Relaxed structures from a DFT study of a vacancy of Zn at the 180° domain wall on (21-30) in wurtzite ZnO

They can include metastable forms and reference structures, such as a clean host or a free molecule. Learned potentials proposed many of the starting structures, and made any amorphous part.

The defect with the wall at one place (O108Zn107, charge -2), relaxed in r2SCAN+rVV10:
215
Lattice="10.3901 0 0 0 8.5351 0 -0.0003 3.0373 28.6637" pbc="T T T"
O 2.853 0.243 0.383
O 8.047 0.242 0.382
Zn 4.883 0.274 0.404
Zn 10.076 0.275 0.403
Zn 2.281 2.05 0.758
Zn 7.476 2.05 0.758
O 0.252 2.087 0.752
O 5.446 2.087 0.754
O 2.838 5.737 1.456
O 8.031 5.737 1.455
Zn 4.864 5.756 1.488
Zn 10.059 5.759 1.483
O 0.262 7.582 1.796
Zn 2.237 7.561 1.782
O 5.456 7.581 1.799
Zn 7.431 7.561 1.782
O 2.851 2.689 2.5
Zn 4.823 2.699 2.505
O 8.045 2.689 2.5
Zn 10.018 2.701 2.502
O 0.252 4.524 2.855
Zn 2.225 4.518 2.857
O 5.446 4.523 2.863
Zn 7.419 4.518 2.856
O 2.839 8.178 3.544
O 8.034 8.178 3.544
Zn 4.809 8.189 3.571
Zn 10.004 8.192 3.566
O 0.241 1.48 3.902
Zn 2.213 1.469 3.922
O 5.437 1.48 3.908
Zn 7.408 1.469 3.922
O 2.835 5.126 4.61
Zn 4.805 5.133 4.638
O 8.028 5.126 4.61
Zn 10 5.137 4.626
O 0.237 6.965 4.947
Zn 2.21 6.958 4.97
O 5.432 6.963 4.955
Zn 7.404 6.958 4.97
O 2.834 2.079 5.662
Zn 4.805 2.083 5.69
O 8.028 2.079 5.664
Zn 10.001 2.086 5.685
O 0.238 3.913 5.997
Zn 2.208 3.908 6.045
O 5.431 3.911 6.018
Zn 7.401 3.908 6.043
O 2.833 7.567 6.709
Zn 4.803 7.57 6.743
O 8.027 7.567 6.711
Zn 10.001 7.576 6.734
O 0.236 0.863 7.061
Zn 2.206 0.86 7.101
O 5.434 0.86 7.068
Zn 7.406 0.86 7.103
O 2.837 4.514 7.779
Zn 4.805 4.515 7.813
O 8.025 4.516 7.779
Zn 9.999 4.522 7.787
O 0.242 6.346 8.096
Zn 2.21 6.344 8.148
O 5.433 6.347 8.116
Zn 7.402 6.347 8.146
O 2.844 1.465 8.827
O 8.037 1.462 8.834
Zn 4.812 1.471 8.864
Zn 10.012 1.476 8.868
O 0.242 3.301 9.134
Zn 2.203 3.288 9.233
O 5.447 3.294 9.175
Zn 7.415 3.289 9.229
Zn 10.013 6.944 9.901
O 2.855 6.965 9.871
Zn 4.823 6.953 9.92
O 8.038 6.955 9.877
O 0.248 8.754 10.202
O 5.458 8.774 10.226
Zn 2.21 8.791 10.284
Zn 7.43 8.787 10.296
O 2.861 3.897 10.943
Zn 4.815 3.901 10.988
O 8.058 3.891 10.957
Zn 10.04 3.896 10.988
O 0.252 5.726 11.242
Zn 2.271 5.712 11.274
O 5.444 5.725 11.271
Zn 7.474 5.712 11.291
O 2.841 9.402 11.988
Zn 4.847 9.428 11.995
O 8.047 9.394 12.011
Zn 10.095 9.416 12.021
O 0.296 2.637 12.205
O 5.488 2.669 12.295
Zn 7.492 2.677 12.425
Zn 2.168 2.699 12.462
O 2.316 6.324 13.12
O 7.517 6.312 13.135
Zn 0.271 6.252 13.161
Zn 5.506 6.349 13.161
Zn 2.87 8.137 13.491
Zn 8.123 8.106 13.516
O 10.136 8.111 13.459
O 4.907 8.16 13.487
O 2.985 3.233 14.088
Zn 5.223 3.263 14.182
O 7.34 3.29 14.257
Zn 8.164 5.023 14.521
Zn 2.9 5.099 14.515
O 4.909 5.185 14.564
O 10.058 5.157 14.555
O 2.295 8.745 15.248
Zn 0.306 8.763 15.213
Zn 5.543 8.756 15.235
O 7.503 8.759 15.243
Zn 8.171 2.101 15.531
Zn 2.894 2.042 15.582
O 10.045 1.924 15.722
O 4.904 1.994 15.68
Zn 0.326 5.656 16.245
O 2.314 5.702 16.301
Zn 5.567 5.718 16.294
O 7.521 5.729 16.319
Zn 2.936 7.529 16.631
Zn 8.178 7.55 16.619
O 4.906 7.538 16.677
O 10.135 7.501 16.683
Zn 0.331 2.664 17.299
Zn 5.568 2.668 17.348
O 2.316 2.673 17.367
O 7.52 2.685 17.382
Zn 2.953 4.494 17.68
O 4.922 4.497 17.728
Zn 8.162 4.504 17.68
O 10.128 4.489 17.75
Zn 0.358 8.173 18.377
O 2.337 8.163 18.423
Zn 5.563 8.172 18.385
O 7.533 8.171 18.416
Zn 2.958 9.994 18.739
Zn 8.183 9.999 18.725
O 4.928 9.987 18.801
O 10.143 9.985 18.822
Zn 5.571 5.119 19.445
Zn 0.376 5.123 19.452
O 2.35 5.12 19.48
O 7.539 5.126 19.484
Zn 2.974 6.949 19.797
O 4.946 6.947 19.836
O 10.142 6.949 19.843
Zn 8.172 6.954 19.789
Zn 0.383 10.614 20.525
O 2.356 10.609 20.544
Zn 5.58 10.607 20.513
O 7.549 10.607 20.537
Zn 8.177 3.9 20.849
Zn 2.982 3.901 20.855
O 4.953 3.902 20.892
O 10.147 3.907 20.903
Zn 0.383 7.568 21.565
O 2.357 7.561 21.592
Zn 5.581 7.563 21.562
O 7.552 7.562 21.589
Zn 2.985 9.388 21.919
Zn 8.18 9.39 21.914
O 4.956 9.389 21.956
O 10.151 9.391 21.967
Zn 0.386 4.52 22.631
O 2.359 4.514 22.645
Zn 5.583 4.516 22.624
O 7.553 4.513 22.642
Zn 2.984 6.342 22.975
O 4.956 6.345 23.001
Zn 8.179 6.341 22.97
O 10.151 6.348 23.005
Zn 0.385 10.005 23.701
O 2.358 9.998 23.707
Zn 5.58 10.003 23.694
O 7.553 9.998 23.704
Zn 2.985 3.292 24.026
Zn 8.179 3.292 24.024
O 4.955 3.299 24.055
O 10.149 3.3 24.06
Zn 0.382 6.961 24.745
Zn 5.577 6.958 24.741
O 2.353 6.947 24.755
O 7.548 6.947 24.753
Zn 2.981 8.773 25.093
O 4.951 8.783 25.119
Zn 8.175 8.773 25.09
O 10.145 8.784 25.123
Zn 0.371 3.911 25.811
O 2.344 3.904 25.8
Zn 5.566 3.909 25.808
O 7.538 3.904 25.799
Zn 2.967 5.728 26.159
O 4.939 5.738 26.162
Zn 8.161 5.728 26.157
O 10.133 5.739 26.164
Zn 0.359 9.403 26.883
O 2.334 9.382 26.864
Zn 5.553 9.402 26.881
O 7.528 9.382 26.862
Zn 2.926 11.206 27.177
O 4.952 11.226 27.208
Zn 8.12 11.206 27.175
O 10.146 11.226 27.208
O 2.344 6.341 27.909
O 7.538 6.34 27.908
Zn 0.313 6.379 27.906
Zn 5.508 6.378 27.905
Zn 2.908 8.154 28.26
O 4.938 8.185 28.28
Zn 8.101 8.154 28.258
O 10.13 8.185 28.279

The defect with the wall at one place (O108Zn107, charge -2), relaxed in r2SCAN+rVV10:
215
Lattice="10.3901 0 0 0 8.5351 0 -0.0003 3.0373 28.6637" pbc="T T T"
O 2.849 0.241 0.383
O 8.043 0.241 0.382
Zn 4.879 0.274 0.405
Zn 10.073 0.275 0.404
Zn 2.278 2.048 0.759
Zn 7.472 2.048 0.758
O 0.248 2.087 0.753
O 5.442 2.087 0.755
O 2.833 5.736 1.454
O 8.027 5.736 1.452
Zn 4.859 5.757 1.487
Zn 10.054 5.759 1.482
O 0.257 7.582 1.797
Zn 2.232 7.56 1.784
O 5.451 7.581 1.801
Zn 7.426 7.56 1.783
O 2.845 2.688 2.501
Zn 4.817 2.699 2.506
O 8.04 2.688 2.501
Zn 10.012 2.701 2.503
O 0.246 4.524 2.853
Zn 2.219 4.518 2.856
O 5.44 4.523 2.862
Zn 7.412 4.518 2.853
O 2.832 8.177 3.546
O 8.026 8.177 3.545
Zn 4.802 8.189 3.572
Zn 9.997 8.191 3.567
O 0.234 1.48 3.904
Zn 2.205 1.468 3.924
O 5.429 1.479 3.909
Zn 7.4 1.468 3.923
O 2.827 5.128 4.609
Zn 4.796 5.134 4.636
O 8.02 5.128 4.607
Zn 9.991 5.139 4.624
O 0.228 6.966 4.95
Zn 2.201 6.958 4.974
O 5.423 6.963 4.958
Zn 7.396 6.959 4.973
O 2.824 2.079 5.665
Zn 4.796 2.082 5.692
O 8.018 2.078 5.665
Zn 9.992 2.084 5.687
O 0.228 3.912 5.993
Zn 2.198 3.909 6.043
O 5.42 3.91 6.015
Zn 7.39 3.907 6.037
O 2.822 7.569 6.713
Zn 4.793 7.572 6.745
O 8.016 7.567 6.714
Zn 9.99 7.578 6.738
O 0.225 0.865 7.066
Zn 2.195 0.862 7.105
O 5.424 0.861 7.073
Zn 7.396 0.861 7.107
O 2.823 4.518 7.775
Zn 4.791 4.516 7.808
O 8.012 4.517 7.772
Zn 9.984 4.523 7.779
O 0.228 6.345 8.099
O 5.42 6.346 8.118
Zn 2.198 6.347 8.156
Zn 7.39 6.346 8.152
O 2.831 1.471 8.832
O 8.026 1.465 8.839
Zn 4.8 1.469 8.873
Zn 10.004 1.476 8.88
O 0.228 3.307 9.13
Zn 2.189 3.297 9.231
O 5.433 3.297 9.172
Zn 7.401 3.295 9.222
O 8.017 6.948 9.884
Zn 9.988 6.943 9.897
O 2.837 6.964 9.879
Zn 4.804 6.956 9.915
O 0.234 8.749 10.207
O 5.442 8.775 10.234
Zn 2.195 8.794 10.283
Zn 7.411 8.782 10.286
O 2.842 3.907 10.941
O 8.041 3.9 10.946
Zn 4.794 3.892 10.981
Zn 10.021 3.898 10.979
O 0.255 5.734 11.256
Zn 2.223 5.721 11.313
O 5.442 5.727 11.282
Zn 7.417 5.718 11.338
O 2.857 9.399 11.996
Zn 4.813 9.41 12.035
O 8.052 9.379 12.018
Zn 10.035 9.394 12.047
O 0.273 2.62 12.175
O 5.479 2.666 12.287
Zn 2.139 2.711 12.447
Zn 7.484 2.683 12.4
O 2.845 6.354 13.034
O 8.045 6.315 13.051
Zn 10.111 6.298 13.07
Zn 4.881 6.368 13.056
O 0.258 8.137 13.385
Zn 7.496 8.119 13.416
Zn 2.274 8.169 13.387
O 5.455 8.18 13.397
O 2.957 3.237 14.073
Zn 5.238 3.278 14.167
O 7.36 3.278 14.24
Zn 2.841 5.078 14.538
O 10.157 5.117 14.547
Zn 8.217 4.972 14.557
O 4.935 5.172 14.567
Zn 0.279 8.769 15.247
O 2.327 8.75 15.261
Zn 5.515 8.769 15.277
O 7.524 8.763 15.265
Zn 8.177 2.087 15.524
Zn 2.894 2.045 15.566
O 10.057 1.942 15.718
O 4.905 2.013 15.667
Zn 0.34 5.661 16.245
O 2.327 5.708 16.31
Zn 5.594 5.716 16.271
O 7.551 5.714 16.309
Zn 2.95 7.533 16.624
Zn 8.184 7.542 16.612
O 4.923 7.53 16.682
O 10.143 7.5 16.687
Zn 0.347 2.672 17.299
Zn 5.577 2.674 17.341
O 2.331 2.679 17.363
O 7.53 2.683 17.377
Zn 2.976 4.495 17.683
O 4.944 4.505 17.723
Zn 8.176 4.497 17.689
O 10.141 4.493 17.752
Zn 0.373 8.172 18.383
O 2.35 8.162 18.422
Zn 5.577 8.17 18.392
O 7.546 8.164 18.416
Zn 2.969 9.995 18.731
Zn 8.193 9.994 18.718
O 4.939 9.988 18.792
O 10.154 9.986 18.815
Zn 5.582 5.12 19.444
Zn 0.39 5.123 19.455
O 2.364 5.12 19.48
O 7.551 5.124 19.486
O 4.956 6.947 19.838
O 10.155 6.948 19.844
Zn 2.985 6.95 19.798
Zn 8.185 6.952 19.792
Zn 0.392 10.612 20.522
O 2.366 10.607 20.538
Zn 5.589 10.606 20.507
O 7.559 10.603 20.531
Zn 2.992 3.899 20.855
O 4.963 3.901 20.89
Zn 8.186 3.896 20.85
O 10.157 3.905 20.902
Zn 0.392 7.567 21.568
O 2.365 7.56 21.593
Zn 5.59 7.563 21.565
O 7.561 7.56 21.589
Zn 2.993 9.388 21.917
Zn 8.188 9.389 21.912
O 4.964 9.389 21.952
O 10.158 9.391 21.964
Zn 0.393 4.519 22.632
O 2.366 4.512 22.643
Zn 5.589 4.514 22.623
O 7.56 4.511 22.641
Zn 2.99 6.34 22.975
O 4.962 6.343 23
Zn 8.185 6.339 22.971
O 10.157 6.346 23.005
Zn 0.39 10.004 23.699
O 2.364 9.997 23.704
Zn 5.585 10.002 23.692
O 7.557 9.996 23.702
Zn 2.989 3.291 24.027
Zn 8.183 3.29 24.025
O 4.959 3.298 24.054
O 10.154 3.299 24.06
Zn 0.385 6.96 24.746
Zn 5.581 6.957 24.742
O 2.357 6.946 24.755
O 7.552 6.945 24.752
Zn 2.983 8.772 25.091
O 4.954 8.783 25.117
Zn 8.177 8.771 25.089
O 10.148 8.784 25.121
Zn 0.372 3.91 25.812
O 2.345 3.903 25.8
Zn 5.567 3.908 25.808
O 7.54 3.902 25.799
Zn 2.968 5.727 26.16
O 4.94 5.737 26.162
Zn 8.162 5.726 26.158
O 10.135 5.738 26.164
Zn 0.359 9.403 26.883
O 2.334 9.381 26.861
Zn 5.553 9.402 26.881
O 7.528 9.38 26.86
Zn 2.925 11.205 27.177
O 4.952 11.225 27.208
Zn 8.119 11.204 27.176
O 10.146 11.226 27.209
O 2.342 6.34 27.909
O 7.536 6.339 27.908
Zn 0.312 6.379 27.907
Zn 5.506 6.378 27.906
Zn 2.905 8.153 28.259
O 4.935 8.185 28.279
Zn 8.098 8.152 28.257
O 10.128 8.185 28.277

The defect with the wall at one place (O108Zn107, charge -2), relaxed in r2SCAN+rVV10:
215
Lattice="10.3901 0 0 0 8.5351 0 -0.0003 3.0373 28.6637" pbc="T T T"
O 2.851 0.241 0.386
O 8.045 0.241 0.385
Zn 4.881 0.273 0.408
Zn 10.075 0.274 0.408
Zn 2.28 2.049 0.761
Zn 7.474 2.049 0.76
O 0.25 2.087 0.755
O 5.444 2.086 0.756
O 2.836 5.736 1.456
O 8.029 5.736 1.454
Zn 4.862 5.756 1.488
Zn 10.056 5.758 1.485
O 0.26 7.581 1.8
Zn 2.235 7.56 1.787
O 5.454 7.58 1.803
Zn 7.429 7.56 1.786
O 2.849 2.688 2.503
Zn 4.821 2.699 2.508
O 8.044 2.688 2.501
Zn 10.016 2.7 2.506
O 0.25 4.524 2.856
Zn 2.223 4.518 2.858
O 5.444 4.523 2.862
Zn 7.416 4.517 2.855
O 2.837 8.176 3.549
O 8.032 8.176 3.547
Zn 4.807 8.188 3.576
Zn 10.003 8.19 3.572
O 0.24 1.479 3.905
Zn 2.211 1.467 3.926
O 5.435 1.478 3.909
Zn 7.406 1.467 3.922
O 2.833 5.127 4.61
Zn 4.803 5.135 4.637
O 8.027 5.128 4.608
Zn 9.998 5.138 4.628
O 0.235 6.965 4.954
Zn 2.208 6.958 4.978
O 5.431 6.963 4.961
Zn 7.403 6.958 4.975
O 2.833 2.078 5.666
Zn 4.804 2.081 5.692
O 8.027 2.078 5.663
Zn 10.001 2.083 5.689
O 0.237 3.911 5.997
Zn 2.206 3.908 6.044
O 5.429 3.91 6.013
Zn 7.399 3.906 6.037
O 2.832 7.567 6.717
O 8.026 7.566 6.716
Zn 10 7.576 6.744
Zn 4.803 7.57 6.75
O 0.237 0.864 7.067
Zn 2.207 0.861 7.108
O 5.434 0.861 7.072
Zn 7.406 0.861 7.103
O 2.834 4.516 7.777
Zn 4.802 4.514 7.806
O 8.025 4.517 7.769
Zn 9.998 4.521 7.785
O 0.24 6.343 8.104
O 5.431 6.343 8.122
Zn 2.21 6.345 8.16
Zn 7.401 6.343 8.152
O 2.845 1.47 8.835
O 8.042 1.466 8.832
Zn 4.814 1.471 8.873
Zn 10.02 1.474 8.882
O 0.239 3.305 9.138
Zn 2.198 3.296 9.233
O 5.454 3.297 9.167
Zn 7.423 3.296 9.222
Zn 4.816 6.947 9.924
O 8.032 6.939 9.886
Zn 10.006 6.935 9.908
O 2.849 6.96 9.885
O 0.249 8.744 10.206
O 5.458 8.768 10.223
Zn 2.208 8.792 10.283
Zn 7.426 8.775 10.267
O 2.866 3.91 10.935
O 8.06 3.901 10.949
Zn 4.818 3.901 10.972
Zn 10.044 3.887 11.003
O 0.259 5.729 11.271
Zn 2.225 5.72 11.316
O 5.453 5.732 11.301
Zn 7.42 5.718 11.331
O 2.879 9.372 12.006
Zn 4.838 9.384 12.029
O 8.076 9.366 11.995
Zn 10.061 9.393 12.052
O 0.343 2.605 12.171
O 5.479 2.653 12.273
Zn 2.213 2.69 12.437
Zn 7.487 2.663 12.38
O 2.856 6.314 13.06
Zn 4.817 6.339 13.102
O 8.075 6.318 13.063
Zn 10.065 6.261 13.106
O 0.248 8.119 13.386
Zn 2.263 8.133 13.384
Zn 7.5 8.146 13.406
O 5.467 8.159 13.395
O 3.029 3.31 14.069
Zn 5.148 3.285 14.135
O 7.43 3.213 14.206
Zn 2.18 5.002 14.421
O 0.24 5.125 14.49
Zn 7.547 5.092 14.48
O 5.455 5.187 14.488
Zn 0.289 8.765 15.239
O 2.336 8.772 15.241
Zn 5.529 8.788 15.263
O 7.539 8.776 15.257
Zn 8.238 2.103 15.517
Zn 2.893 2.068 15.556
O 10.111 1.947 15.723
O 4.903 2.024 15.655
Zn 0.289 5.682 16.293
O 2.353 5.711 16.316
Zn 5.511 5.74 16.326
O 7.546 5.744 16.348
Zn 2.933 7.531 16.598
Zn 8.168 7.571 16.624
O 10.128 7.516 16.691
O 4.914 7.562 16.677
Zn 0.358 2.674 17.321
Zn 5.588 2.672 17.326
O 2.339 2.681 17.36
O 7.54 2.681 17.366
Zn 2.966 4.503 17.672
O 4.942 4.497 17.736
Zn 8.165 4.496 17.687
O 10.131 4.493 17.764
Zn 0.377 8.18 18.388
O 2.351 8.169 18.414
Zn 5.571 8.18 18.397
O 7.538 8.177 18.43
Zn 2.974 9.997 18.728
Zn 8.191 10.005 18.726
O 4.944 10.001 18.789
O 10.152 9.99 18.825
Zn 0.392 5.126 19.465
O 2.362 5.119 19.485
Zn 5.581 5.12 19.457
O 7.549 5.125 19.491
O 4.952 6.95 19.835
Zn 2.979 6.951 19.788
Zn 8.182 6.953 19.793
O 10.153 6.952 19.843
Zn 0.394 10.614 20.53
O 2.367 10.607 20.537
Zn 5.588 10.609 20.51
O 7.557 10.609 20.537
Zn 2.991 3.899 20.858
O 4.961 3.902 20.898
Zn 8.186 3.9 20.857
O 10.156 3.906 20.909
Zn 0.391 7.568 21.57
O 2.364 7.56 21.588
Zn 5.587 7.563 21.564
O 7.558 7.561 21.591
Zn 2.991 9.387 21.916
Zn 8.186 9.39 21.914
O 4.963 9.39 21.952
O 10.157 9.391 21.968
Zn 0.393 4.52 22.638
O 2.365 4.512 22.648
Zn 5.588 4.516 22.63
O 7.559 4.513 22.648
Zn 2.988 6.341 22.973
O 4.96 6.345 23.001
Zn 8.184 6.342 22.974
O 10.156 6.348 23.007
Zn 0.389 10.004 23.703
O 2.363 9.996 23.704
Zn 5.584 10.002 23.692
O 7.556 9.997 23.704
Zn 2.988 3.29 24.03
Zn 8.182 3.291 24.029
O 4.958 3.297 24.058
O 10.153 3.299 24.064
Zn 0.384 6.96 24.748
Zn 5.579 6.958 24.744
O 2.356 6.946 24.755
O 7.551 6.946 24.755
Zn 2.983 8.772 25.093
O 4.953 8.784 25.118
Zn 8.176 8.772 25.092
O 10.147 8.784 25.125
Zn 0.372 3.91 25.816
O 2.345 3.902 25.803
Zn 5.567 3.908 25.812
O 7.539 3.903 25.802
Zn 2.967 5.727 26.16
O 4.94 5.737 26.163
Zn 8.162 5.727 26.16
O 10.134 5.738 26.166
Zn 0.359 9.403 26.886
O 2.334 9.38 26.863
Zn 5.553 9.401 26.882
O 7.528 9.381 26.862
Zn 2.926 11.205 27.18
O 4.952 11.225 27.211
Zn 8.12 11.204 27.179
O 10.147 11.225 27.213
O 2.343 6.339 27.91
O 7.536 6.339 27.909
Zn 0.313 6.378 27.909
Zn 5.506 6.377 27.907
Zn 2.906 8.153 28.261
O 4.936 8.185 28.28
Zn 8.1 8.153 28.259
O 10.13 8.185 28.28

The defect with the wall at one place (O108Zn107, charge -2), relaxed in r2SCAN+rVV10:
215
Lattice="10.3901 0 0 0 8.5351 0 -0.0003 3.0373 28.6637" pbc="T T T"
O 2.849 0.242 0.386
O 8.043 0.242 0.384
Zn 4.878 0.272 0.407
Zn 10.073 0.273 0.406
Zn 2.279 2.049 0.763
Zn 7.472 2.049 0.759
O 0.249 2.084 0.754
O 5.443 2.084 0.756
O 2.836 5.736 1.459
O 8.031 5.737 1.454
Zn 4.862 5.755 1.489
Zn 10.058 5.757 1.485
O 0.261 7.58 1.797
Zn 2.236 7.56 1.788
O 5.455 7.579 1.8
Zn 7.429 7.559 1.783
O 2.851 2.688 2.504
Zn 4.823 2.697 2.508
O 8.047 2.688 2.499
Zn 10.019 2.699 2.506
O 0.254 4.523 2.853
Zn 2.226 4.517 2.862
O 5.447 4.521 2.862
Zn 7.419 4.516 2.852
O 2.842 8.177 3.549
O 8.037 8.176 3.542
Zn 4.812 8.187 3.574
Zn 10.008 8.19 3.569
O 0.246 1.478 3.903
Zn 2.216 1.467 3.929
O 5.44 1.477 3.908
Zn 7.411 1.465 3.919
O 2.84 5.127 4.613
Zn 4.809 5.132 4.638
O 8.035 5.127 4.601
Zn 10.006 5.138 4.627
O 0.244 6.965 4.949
Zn 2.216 6.958 4.979
O 5.439 6.961 4.957
Zn 7.411 6.957 4.969
O 2.842 2.076 5.668
Zn 4.812 2.079 5.691
O 8.037 2.076 5.657
Zn 10.011 2.082 5.688
O 0.249 3.909 5.991
Zn 2.217 3.907 6.05
O 5.438 3.907 6.014
Zn 7.408 3.904 6.027
O 2.844 7.568 6.716
Zn 4.814 7.568 6.746
O 8.038 7.566 6.706
Zn 10.012 7.577 6.739
O 0.25 0.863 7.064
Zn 2.219 0.862 7.114
O 5.446 0.859 7.07
Zn 7.419 0.859 7.097
O 2.85 4.513 7.781
Zn 4.817 4.51 7.809
O 8.04 4.517 7.754
Zn 10.013 4.519 7.78
O 0.257 6.341 8.093
O 5.445 6.341 8.116
Zn 7.415 6.341 8.141
Zn 2.225 6.344 8.159
O 2.856 1.47 8.842
O 8.062 1.464 8.821
Zn 4.824 1.467 8.868
Zn 10.042 1.475 8.882
O 0.258 3.309 9.132
Zn 2.216 3.299 9.245
O 5.472 3.29 9.169
Zn 7.444 3.293 9.203
Zn 4.83 6.949 9.916
O 8.051 6.941 9.868
Zn 10.024 6.931 9.895
O 2.865 6.959 9.883
O 0.263 8.738 10.202
O 5.477 8.77 10.222
Zn 2.22 8.79 10.295
Zn 7.449 8.775 10.258
O 2.911 3.915 10.943
O 8.071 3.911 10.922
Zn 4.869 3.894 10.977
Zn 10.048 3.889 11.003
O 0.281 5.729 11.263
Zn 2.247 5.724 11.318
O 5.477 5.735 11.288
Zn 7.447 5.726 11.321
O 2.911 9.358 12.012
Zn 4.867 9.385 12.019
O 8.074 9.366 11.988
Zn 10.053 9.398 12.04
O 0.391 2.588 12.118
O 5.504 2.661 12.324
Zn 2.25 2.677 12.403
Zn 7.521 2.681 12.386
O 8.076 6.356 13.045
O 2.888 6.321 13.058
Zn 4.85 6.325 13.085
Zn 10.057 6.273 13.082
O 0.279 8.134 13.389
Zn 2.243 8.141 13.428
O 5.487 8.155 13.41
Zn 7.459 8.171 13.43
O 2.974 3.274 14.121
Zn 4.965 3.282 14.136
O 7.908 3.285 14.118
Zn 2.193 5.036 14.41
O 5.486 5.13 14.452
Zn 7.589 5.092 14.457
O 0.27 5.168 14.469
Zn 10.086 8.774 15.138
O 2.878 8.799 15.151
Zn 4.89 8.813 15.151
O 8.044 8.754 15.184
Zn 2.175 2.083 15.443
O 5.503 2.046 15.547
Zn 7.616 2.081 15.512
O 0.261 1.945 15.643
Zn 0.271 5.687 16.277
O 2.341 5.72 16.314
Zn 5.488 5.731 16.287
O 7.512 5.723 16.337
Zn 2.872 7.532 16.628
O 4.915 7.54 16.677
Zn 8.098 7.523 16.683
O 10.102 7.502 16.707
Zn 0.285 2.676 17.368
O 2.347 2.699 17.382
Zn 5.512 2.678 17.363
O 7.537 2.674 17.414
Zn 2.944 4.505 17.669
O 4.927 4.505 17.726
Zn 8.143 4.495 17.686
O 10.108 4.5 17.76
Zn 0.35 8.182 18.378
O 2.325 8.175 18.422
Zn 5.534 8.171 18.386
O 7.504 8.17 18.451
Zn 2.941 10.009 18.723
O 4.919 9.993 18.794
Zn 8.153 9.99 18.768
O 10.115 9.986 18.838
Zn 0.374 5.133 19.462
O 2.342 5.129 19.488
Zn 5.559 5.127 19.45
O 7.527 5.125 19.492
Zn 8.166 6.946 19.812
Zn 2.959 6.957 19.797
O 4.93 6.952 19.841
O 10.133 6.957 19.849
Zn 0.378 10.615 20.54
O 2.347 10.606 20.547
Zn 5.56 10.609 20.518
O 7.529 10.609 20.563
Zn 2.969 3.902 20.853
O 4.941 3.905 20.892
Zn 8.166 3.902 20.859
O 10.137 3.909 20.904
Zn 0.374 7.57 21.574
O 2.346 7.563 21.596
Zn 5.569 7.563 21.568
O 7.54 7.562 21.602
Zn 2.974 9.389 21.924
Zn 8.169 9.388 21.931
O 4.945 9.389 21.959
O 10.139 9.392 21.974
Zn 0.377 4.52 22.635
O 2.349 4.512 22.647
Zn 5.571 4.515 22.625
O 7.542 4.514 22.65
Zn 2.974 6.34 22.976
O 4.946 6.344 23.004
Zn 8.17 6.339 22.982
O 10.141 6.347 23.009
Zn 0.377 10.005 23.708
O 2.349 9.997 23.712
Zn 5.569 10.002 23.698
O 7.541 9.998 23.716
Zn 2.975 3.292 24.03
Zn 8.169 3.292 24.031
O 4.945 3.299 24.057
O 10.14 3.301 24.062
Zn 0.374 6.959 24.75
Zn 5.568 6.957 24.745
O 2.345 6.946 24.758
O 7.539 6.946 24.76
Zn 2.972 8.771 25.097
O 4.942 8.782 25.121
Zn 8.167 8.771 25.099
O 10.136 8.783 25.127
Zn 0.363 3.91 25.814
O 2.336 3.903 25.804
Zn 5.557 3.908 25.811
O 7.53 3.904 25.804
Zn 2.959 5.727 26.162
O 4.931 5.736 26.165
Zn 8.154 5.726 26.163
O 10.126 5.738 26.167
Zn 0.353 9.402 26.887
O 2.327 9.381 26.867
Zn 5.546 9.4 26.884
O 7.52 9.382 26.867
Zn 2.919 11.206 27.181
O 4.945 11.224 27.21
Zn 8.114 11.205 27.179
O 10.14 11.225 27.21
O 2.339 6.34 27.912
O 7.531 6.34 27.911
Zn 0.309 6.377 27.91
Zn 5.501 6.376 27.908
Zn 2.902 8.153 28.264
O 4.931 8.183 28.282
Zn 8.096 8.152 28.261
O 10.126 8.183 28.28
